Relaxed structures from a DFT study of an O vacancy in a stack of amorphous SiO2 between Mo(110) electrodes with 1.8 more O per nm²

They can include metastable forms and reference structures, such as a clean host or a free molecule. Learned potentials proposed many of the starting structures, and made any amorphous part.

A periodic cell (Mo80O87Si42), relaxed in r2SCAN:
209
Lattice="10.3305 0 0 -0.961 10.8722 0 0.6395 -0.0669 28.3016" pbc="T T T"
Mo 3.016 1.78 0.039
Mo 0.295 2.495 0.005
Mo 8.058 3.156 0.043
Mo 5.394 3.833 0.047
Mo 2.842 4.337 0.037
Mo 5.167 6.496 0.034
Mo 7.424 8.604 0.045
Mo -0.406 10.729 0.029
Mo 8.206 0.515 0.12
Mo 7.803 5.931 0.093
Mo 2.49 7.241 0.053
Mo -0.043 7.833 0.064
Mo 2.155 9.92 0.15
Mo 4.428 0.044 2.16
Mo 1.728 0.772 2.25
Mo 9.423 1.428 2.208
Mo 6.779 2.147 2.225
Mo 4.186 2.771 2.228
Mo 1.504 3.466 2.207
Mo 9.193 4.152 2.222
Mo 6.563 4.834 2.218
Mo 3.925 5.511 2.183
Mo 1.265 6.175 2.24
Mo 8.958 6.854 2.194
Mo 6.284 7.56 2.183
Mo 3.678 8.213 2.222
Mo 1.029 8.917 2.226
Mo 8.732 9.571 2.176
Mo 6.066 10.299 2.188
Mo 8.234 0.417 4.434
Mo 5.598 1.088 4.444
Mo 2.946 1.75 4.442
Mo 8.007 3.123 4.44
Mo 2.711 4.473 4.442
Mo 7.75 5.848 4.44
Mo 5.097 6.522 4.435
Mo 2.475 7.197 4.443
Mo -0.177 7.887 4.443
Mo 7.507 8.569 4.422
Mo 4.87 9.24 4.43
Mo 0.291 2.468 4.472
Mo 5.348 3.807 4.461
Mo 0.065 5.177 4.467
Mo 2.228 9.922 4.452
Mo -0.426 10.621 4.452
Mo 4.404 0.056 6.627
Mo 6.311 7.553 6.628
Mo 1.04 8.903 6.643
Mo 1.714 0.764 6.702
Mo 9.417 1.434 6.728
Mo 6.77 2.1 6.705
Mo 4.122 2.78 6.705
Mo 1.489 3.46 6.684
Mo 9.167 4.155 6.705
Mo 6.534 4.798 6.655
Mo 3.875 5.511 6.681
Mo 1.251 6.169 6.714
Mo 8.926 6.884 6.67
Mo 3.666 8.196 6.681
Mo 8.716 9.594 6.698
Mo 6.074 10.239 6.663
Mo 5.625 1.031 8.783
Mo 2.998 1.658 8.784
Mo -0.004 5.116 8.819
Mo 7.721 5.934 8.787
Mo 5.163 6.482 8.764
Mo 4.867 9.301 8.772
Mo 2.218 9.93 8.773
Mo 8.27 0.477 8.858
Mo 0.2 2.571 8.937
Mo 7.871 3.118 8.911
Mo 5.257 3.94 8.948
Mo 2.514 7.29 8.945
Mo -0.226 7.913 8.852
Mo -0.385 10.426 8.902
Mo 2.617 4.373 8.956
Mo 7.383 8.598 8.959
O 1.876 2.732 10.037
O 9.354 6.302 10.315
O 9.834 0.691 10.397
O 4.12 6.941 10.547
O 6.449 3.187 10.592
Si 1.205 8.723 10.823
Si 4.258 5.331 10.931
O 7.042 8.434 10.881
O 2.683 4.992 11.368
Si 9.789 6.535 11.9
O 0.665 7.621 11.926
O 1.753 9.872 11.858
Si 9.762 0.581 12.038
Si 6.508 3.907 12.06
O 5.271 4.953 12.194
O 8.082 4.419 12.313
O 0.214 5.168 12.423
Si 7.57 8.563 12.39
O 8.313 10.004 12.521
O 8.884 1.816 12.581
O 0.876 0.777 12.675
Si 1.754 4.685 12.66
O 8.556 7.274 12.687
O 1.899 3.125 13.041
O 4.024 9.882 13.04
Si 8.328 3.12 13.348
Si 2.435 10.107 13.291
O 6.683 2.882 13.352
O 6.369 8.63 13.486
Si 1.739 1.655 13.692
O 3.088 0.759 13.833
O 2.362 5.519 13.886
Si 5.095 9.365 14.144
O 1.949 9.037 14.435
O 9.193 3.422 14.682
O 5.455 10.716 14.97
O 0.993 1.89 15.126
O 4.342 8.312 15.123
O 5.321 2.343 15.542
Si 2.338 5.291 15.481
Si 2.798 8.306 15.625
Si 10.406 3.088 15.756
O 1.025 4.412 15.934
O 3.706 4.51 15.869
Si 6.204 1.047 16.001
O 2.297 6.814 16.038
O 7.695 1.519 16.385
Si 4.849 3.57 16.495
O 6.197 4.392 16.951
O 2.667 9.207 16.96
O 9.795 2.601 17.201
O 5.492 0.56 17.377
O 5.146 6.746 17.385
Si 8.655 1.507 17.674
O 4.217 2.901 17.83
O 0.233 9.706 17.786
O 9.27 0.034 17.918
Si 6.294 5.673 17.935
Si 1.795 9.915 18.101
O 7.838 6.147 18.157
O 3.075 0.618 18.294
Si 4.479 1.398 18.344
Si 4.352 6.664 18.833
Si 9.293 9.951 18.754
O 2.781 6.234 18.899
O 7.786 1.769 19.045
O 8.621 8.509 19.083
O 0.042 6.537 19.251
Si 8.769 6.904 19.289
O 5.447 5.526 19.372
O 4.607 8.081 19.526
O 2.12 9.254 19.517
O 5.212 1.474 19.786
Si 1.508 6.249 19.945
Si 6.754 1.09 20.125
O 9.771 10.701 20.121
O 5.845 10.335 20.2
O 1.412 4.824 20.697
O 8.109 6.465 20.708
Si 5.12 8.994 20.745
O 1.912 7.308 21.107
Si 2.243 8.892 21.072
O 7.111 1.657 21.587
O 6.219 8.17 21.584
O 3.744 9.27 21.593
Si -0.249 10.503 21.706
O 1.098 9.636 21.917
Si 7.181 6.903 21.967
Si 1.339 4.324 22.226
O 8.736 9.799 22.277
O 10.343 3.393 22.385
O 1 0.988 22.533
O 2.639 3.395 22.598
O 5.006 4.41 23.052
O 8.218 7.426 23.116
Si 7.424 1.583 23.156
Si 10.391 2.051 23.306
O 1.304 5.567 23.271
O 8.979 1.279 23.443
Si 5.916 5.683 23.491
Si 8.35 8.952 23.594
Si 3.748 3.66 23.749
O 7.224 3.046 23.774
O 6.491 0.52 23.935
O 4.912 6.797 24.096
O 7.019 9.355 24.422
O 4.221 2.395 24.647
O 9.646 9.089 24.563
O 0.549 2.531 24.778
O 6.923 5.332 24.754
Si 1.855 5.663 24.814
O 4.325 9.185 24.773
O 3.108 4.642 24.864
Si 5.659 10.113 24.92
O 2.482 7.169 25.054
Si 7.304 3.825 25.168
Si 4.061 7.632 25.172
O 0.576 5.077 25.689
O 8.722 3.626 25.935
Si 10.43 3.479 26.064
Si 9.777 9.02 26.139
O 6.148 3.233 26.161
Si 4.599 2.469 26.268
O 5.761 10.497 26.497
O 4.631 7.467 26.725
O 9.293 7.6 26.824
O 0.924 9.306 26.76
O 8.84 10.121 26.935
O 2.531 5.594 27.214
Mo 6.19 0.915 28.229
Mo 5.543 9.133 28.157
Mo 0.823 5.13 28.271

A periodic cell (Mo80O87Si42), relaxed in r2SCAN:
209
Lattice="10.3305 0 0 -0.961 10.8722 0 0.6395 -0.0669 28.3016" pbc="T T T"
Mo 3.008 1.785 0.039
Mo 0.287 2.499 0.005
Mo 8.049 3.16 0.046
Mo 5.385 3.837 0.048
Mo 2.835 4.342 0.039
Mo 5.16 6.5 0.036
Mo 7.412 8.611 0.045
Mo -0.412 10.732 0.032
Mo 8.199 0.517 0.122
Mo 7.794 5.934 0.091
Mo 2.477 7.246 0.056
Mo -0.05 7.838 0.068
Mo 2.146 9.929 0.154
Mo 4.42 0.049 2.162
Mo 9.415 1.432 2.209
Mo 6.771 2.151 2.227
Mo 4.179 2.776 2.231
Mo 1.495 3.47 2.207
Mo 9.185 4.156 2.222
Mo 6.555 4.838 2.219
Mo 3.917 5.515 2.184
Mo 1.258 6.179 2.241
Mo 8.949 6.858 2.194
Mo 6.276 7.563 2.186
Mo 3.67 8.219 2.22
Mo 1.02 8.922 2.229
Mo 8.723 9.576 2.178
Mo 6.059 10.303 2.191
Mo 1.72 0.776 2.252
Mo 8.225 0.421 4.436
Mo 5.59 1.093 4.446
Mo 2.938 1.754 4.444
Mo 7.999 3.128 4.442
Mo 2.703 4.478 4.443
Mo 7.742 5.852 4.441
Mo 5.088 6.527 4.436
Mo 2.467 7.201 4.444
Mo -0.185 7.891 4.445
Mo 7.499 8.573 4.425
Mo 4.86 9.244 4.431
Mo 0.282 2.473 4.473
Mo 5.34 3.811 4.462
Mo 0.056 5.182 4.467
Mo 2.22 9.926 4.452
Mo -0.435 10.625 4.453
Mo 4.395 0.061 6.628
Mo 6.302 7.557 6.628
Mo 1.031 8.907 6.644
Mo 1.706 0.768 6.703
Mo 9.409 1.438 6.729
Mo 6.761 2.105 6.706
Mo 4.113 2.785 6.706
Mo 1.48 3.464 6.685
Mo 9.159 4.159 6.707
Mo 6.526 4.802 6.656
Mo 3.867 5.515 6.682
Mo 1.242 6.173 6.715
Mo 8.918 6.888 6.671
Mo 3.657 8.2 6.683
Mo 8.707 9.598 6.7
Mo 6.066 10.243 6.666
Mo 5.614 1.034 8.782
Mo 2.988 1.662 8.785
Mo -0.013 5.12 8.821
Mo 7.713 5.939 8.787
Mo 5.154 6.487 8.765
Mo 4.858 9.304 8.773
Mo 2.208 9.933 8.774
Mo 8.261 0.486 8.859
Mo 0.193 2.577 8.937
Mo 7.863 3.119 8.914
Mo 5.247 3.945 8.95
Mo 2.506 7.296 8.946
Mo -0.234 7.918 8.853
Mo -0.393 10.431 8.904
Mo 2.611 4.378 8.957
Mo 7.374 8.601 8.959
O 1.868 2.737 10.039
O 9.345 6.308 10.315
O 9.827 0.698 10.397
O 4.112 6.947 10.548
O 6.444 3.201 10.594
Si 1.197 8.73 10.825
Si 4.249 5.337 10.931
O 7.034 8.446 10.882
O 2.673 4.999 11.368
Si 9.781 6.541 11.899
O 0.662 7.621 11.924
O 1.737 9.878 11.865
Si 9.756 0.593 12.038
Si 6.5 3.918 12.062
O 5.26 4.96 12.197
O 8.072 4.434 12.319
O 0.204 5.171 12.422
Si 7.564 8.574 12.391
O 8.305 10.016 12.522
O 8.88 1.832 12.578
O 0.869 0.789 12.675
Si 1.745 4.694 12.66
O 8.551 7.286 12.686
O 1.896 3.135 13.047
O 4.013 9.885 13.039
O 6.677 2.889 13.35
Si 8.322 3.132 13.348
Si 2.425 10.114 13.296
O 6.362 8.639 13.486
Si 1.732 1.665 13.695
O 3.08 0.766 13.837
O 2.348 5.532 13.885
Si 5.088 9.375 14.142
O 1.942 9.047 14.444
O 9.185 3.431 14.684
O 5.449 10.731 14.958
O 0.983 1.898 15.129
O 4.337 8.327 15.127
O 5.321 2.356 15.537
Si 2.33 5.3 15.48
Si 2.794 8.314 15.631
Si 10.397 3.098 15.759
O 1.018 4.421 15.935
O 3.698 4.517 15.861
Si 6.199 1.057 15.995
O 2.294 6.821 16.04
O 7.69 1.522 16.386
Si 4.847 3.584 16.488
O 6.192 4.414 16.938
O 2.662 9.207 16.971
O 9.785 2.611 17.204
O 5.48 0.566 17.366
O 5.133 6.763 17.391
Si 8.649 1.513 17.676
O 4.223 2.917 17.827
O 0.232 9.692 17.808
O 9.276 0.043 17.916
Si 6.282 5.686 17.932
Si 1.793 9.93 18.105
O 7.824 6.163 18.159
O 3.056 0.641 18.259
Si 4.469 1.407 18.331
Si 4.34 6.669 18.838
Si 9.287 9.957 18.763
O 2.768 6.247 18.901
O 7.776 1.767 19.046
O 8.604 8.521 19.096
O 0.028 6.548 19.247
Si 8.755 6.915 19.293
O 5.434 5.524 19.366
O 4.6 8.075 19.549
O 2.152 9.313 19.532
O 5.195 1.468 19.776
Si 1.492 6.266 19.944
Si 6.737 1.091 20.124
O 9.765 10.712 20.127
O 5.834 10.337 20.202
O 1.4 4.846 20.706
O 8.1 6.469 20.712
Si 5.115 8.997 20.759
O 1.888 7.337 21.095
Si 2.243 8.916 21.08
O 7.085 1.663 21.588
O 6.221 8.183 21.596
O 3.744 9.27 21.616
Si -0.253 10.518 21.712
O 1.101 9.663 21.926
Si 7.177 6.91 21.975
Si 1.33 4.343 22.233
O 8.736 9.806 22.282
O 10.332 3.414 22.393
O 0.989 1.008 22.532
O 2.629 3.411 22.601
O 4.997 4.42 23.055
O 8.215 7.432 23.122
Si 7.41 1.596 23.154
Si 10.379 2.068 23.306
O 1.3 5.585 23.28
O 8.967 1.293 23.435
Si 5.907 5.692 23.496
Si 8.346 8.96 23.597
O 7.216 3.06 23.771
Si 3.738 3.67 23.751
O 6.484 0.534 23.943
O 4.902 6.806 24.1
O 7.015 9.368 24.423
O 4.212 2.402 24.645
O 9.642 9.095 24.567
O 0.536 2.538 24.781
O 6.911 5.342 24.762
Si 1.85 5.674 24.824
O 4.321 9.195 24.776
O 3.101 4.65 24.87
Si 5.654 10.123 24.923
O 2.477 7.18 25.064
Si 7.294 3.834 25.17
Si 4.055 7.644 25.177
O 0.567 5.085 25.694
O 8.712 3.636 25.936
Si 10.418 3.487 26.067
Si 9.772 9.024 26.142
O 6.138 3.238 26.161
Si 4.591 2.469 26.267
O 5.756 10.505 26.5
O 4.625 7.48 26.73
O 9.285 7.606 26.826
O 0.919 9.309 26.761
O 8.836 10.126 26.939
O 2.525 5.598 27.214
Mo 6.185 0.922 28.233
Mo 5.545 9.138 28.158
Mo 0.814 5.133 28.269

A periodic cell (Mo80O87Si42), relaxed in HSE06:
209
Lattice="10.3305 0 0 -0.961 10.8722 0 0.6395 -0.0669 28.3016" pbc="T T T"
Mo 0.281 2.489 0.025
Mo -0.401 10.703 0.043
Mo 8.206 0.492 0.144
Mo 3.022 1.809 0.066
Mo 8.06 3.158 0.062
Mo 5.392 3.834 0.078
Mo 2.822 4.352 0.083
Mo 7.808 5.937 0.108
Mo 5.158 6.503 0.069
Mo 2.484 7.23 0.072
Mo -0.03 7.846 0.094
Mo 7.408 8.61 0.069
Mo 2.149 9.925 0.202
Mo 4.427 0.035 2.148
Mo 1.713 0.768 2.248
Mo 9.418 1.421 2.193
Mo 6.774 2.14 2.22
Mo 4.19 2.768 2.23
Mo 1.496 3.463 2.201
Mo 9.185 4.143 2.216
Mo 6.562 4.828 2.215
Mo 3.921 5.508 2.176
Mo 1.261 6.168 2.237
Mo 8.949 6.844 2.188
Mo 6.276 7.552 2.18
Mo 3.669 8.209 2.222
Mo 1.02 8.911 2.223
Mo 8.724 9.569 2.177
Mo 6.068 10.299 2.196
Mo 8.229 0.411 4.414
Mo 5.601 1.087 4.431
Mo 2.943 1.746 4.416
Mo 8.011 3.121 4.417
Mo 5.344 3.808 4.43
Mo 2.709 4.473 4.418
Mo 0.061 5.18 4.443
Mo 7.747 5.843 4.418
Mo 5.093 6.525 4.425
Mo 2.471 7.197 4.417
Mo -0.18 7.886 4.427
Mo 7.505 8.568 4.41
Mo 4.862 9.239 4.407
Mo 2.224 9.923 4.437
Mo -0.431 10.62 4.428
Mo 0.283 2.469 4.451
Mo 4.396 0.056 6.591
Mo 1.488 3.462 6.643
Mo 6.54 4.79 6.63
Mo 3.87 5.509 6.627
Mo 8.917 6.886 6.635
Mo 6.296 7.543 6.571
Mo 3.664 8.201 6.648
Mo 1.036 8.908 6.601
Mo 1.71 0.763 6.659
Mo 9.422 1.443 6.689
Mo 6.755 2.094 6.658
Mo 4.11 2.777 6.664
Mo 9.155 4.156 6.669
Mo 1.249 6.167 6.673
Mo 8.707 9.591 6.682
Mo 6.085 10.228 6.656
Mo 5.591 1.005 8.693
Mo 2.981 1.662 8.716
Mo 7.713 6 8.707
Mo 5.144 6.475 8.7
Mo 4.851 9.278 8.699
Mo 2.186 9.924 8.705
Mo 8.252 0.57 8.818
Mo 0.225 2.622 8.835
Mo -0.008 5.127 8.758
Mo -0.214 7.924 8.796
Mo 7.885 3.012 8.886
Mo 5.238 3.956 8.892
Mo 2.652 4.381 8.894
Mo 2.517 7.296 8.872
Mo 7.378 8.527 8.941
Mo -0.381 10.41 8.857
O 1.872 2.76 9.945
O 9.355 6.3 10.239
O 9.748 0.533 10.376
O 6.499 3.288 10.506
O 4.112 6.942 10.473
O 7.105 8.563 10.843
Si 1.217 8.723 10.774
Si 4.271 5.34 10.874
O 2.707 4.978 11.32
Si 9.783 6.532 11.828
O 1.763 9.846 11.831
O 0.635 7.634 11.861
Si 9.738 0.538 12.015
Si 6.534 3.948 11.999
O 5.3 4.993 12.131
O 8.109 4.416 12.289
O 0.231 5.174 12.339
Si 7.578 8.571 12.379
O 8.86 1.786 12.538
O 0.871 0.798 12.576
Si 1.76 4.678 12.6
O 8.536 7.251 12.614
O 8.334 9.987 12.616
O 1.895 3.121 12.988
O 4.015 9.884 13.033
O 6.667 2.889 13.262
Si 8.314 3.096 13.3
Si 2.423 10.093 13.269
O 6.341 8.601 13.436
Si 1.719 1.649 13.626
O 3.056 0.744 13.792
O 2.349 5.501 13.839
Si 5.09 9.354 14.121
O 1.946 9.028 14.419
O 9.161 3.385 14.648
O 5.478 10.701 14.938
O 0.961 1.871 15.055
O 4.334 8.315 15.11
Si 2.327 5.261 15.431
O 5.365 2.339 15.509
Si 2.788 8.285 15.603
Si 10.385 3.061 15.711
O 3.694 4.476 15.813
O 1.012 4.382 15.879
Si 6.215 1.024 15.976
O 2.296 6.783 15.989
O 7.698 1.472 16.397
Si 4.853 3.561 16.448
O 6.175 4.411 16.914
O 2.636 9.159 16.954
O 9.793 2.573 17.166
O 5.467 0.533 17.326
O 5.128 6.757 17.39
Si 8.662 1.483 17.678
O 4.222 2.885 17.776
O 0.233 9.659 17.828
O 9.291 0.021 17.939
Si 6.269 5.672 17.919
Si 1.795 9.903 18.093
O 3.056 0.616 18.219
O 7.811 6.142 18.157
Si 4.466 1.382 18.289
Si 4.336 6.66 18.835
Si 9.291 9.925 18.782
O 2.762 6.25 18.906
O 7.788 1.745 19.049
O 8.612 8.487 19.105
O 5.418 5.503 19.347
O 0.014 6.496 19.261
Si 8.746 6.88 19.295
O 4.613 8.061 19.548
O 2.179 9.321 19.527
O 5.196 1.454 19.73
Si 1.489 6.252 19.95
Si 6.728 1.086 20.119
O 9.76 10.676 20.149
O 5.827 10.334 20.22
O 1.442 4.843 20.729
O 8.075 6.439 20.708
Si 5.116 8.985 20.759
O 1.857 7.346 21.084
Si 2.248 8.914 21.072
O 7.029 1.677 21.588
O 6.219 8.169 21.596
O 3.748 9.243 21.616
Si -0.237 10.51 21.731
O 1.128 9.676 21.929
Si 7.168 6.895 21.973
Si 1.367 4.337 22.254
O 8.775 9.789 22.33
O 10.365 3.417 22.395
O 1.001 1.006 22.537
O 2.659 3.4 22.623
Si 7.396 1.578 23.146
O 5.017 4.408 23.093
O 8.214 7.413 23.109
Si 10.377 2.065 23.294
O 1.335 5.568 23.311
O 8.963 1.295 23.357
Si 5.932 5.678 23.522
Si 8.354 8.925 23.618
O 7.206 3.009 23.829
Si 3.761 3.648 23.781
O 6.503 0.489 23.933
O 4.941 6.774 24.172
O 7.028 9.34 24.443
O 9.63 9.015 24.612
O 4.228 2.378 24.671
O 0.49 2.516 24.786
O 6.973 5.323 24.751
O 4.339 9.167 24.793
O 3.115 4.614 24.905
Si 1.871 5.642 24.861
Si 5.668 10.1 24.936
O 2.505 7.147 25.095
Si 7.296 3.817 25.203
Si 4.073 7.625 25.214
O 0.579 5.054 25.717
O 8.704 3.613 25.986
Si 10.416 3.458 26.088
O 6.107 3.292 26.192
Si 9.754 8.971 26.184
Si 4.596 2.455 26.293
O 5.759 10.487 26.513
O 4.627 7.496 26.781
O 0.902 9.261 26.785
O 9.266 7.566 26.896
O 8.837 10.086 26.982
O 2.521 5.587 27.238
Mo 5.571 9.135 28.165
Mo 6.183 0.899 28.26
Mo 0.827 5.124 28.279
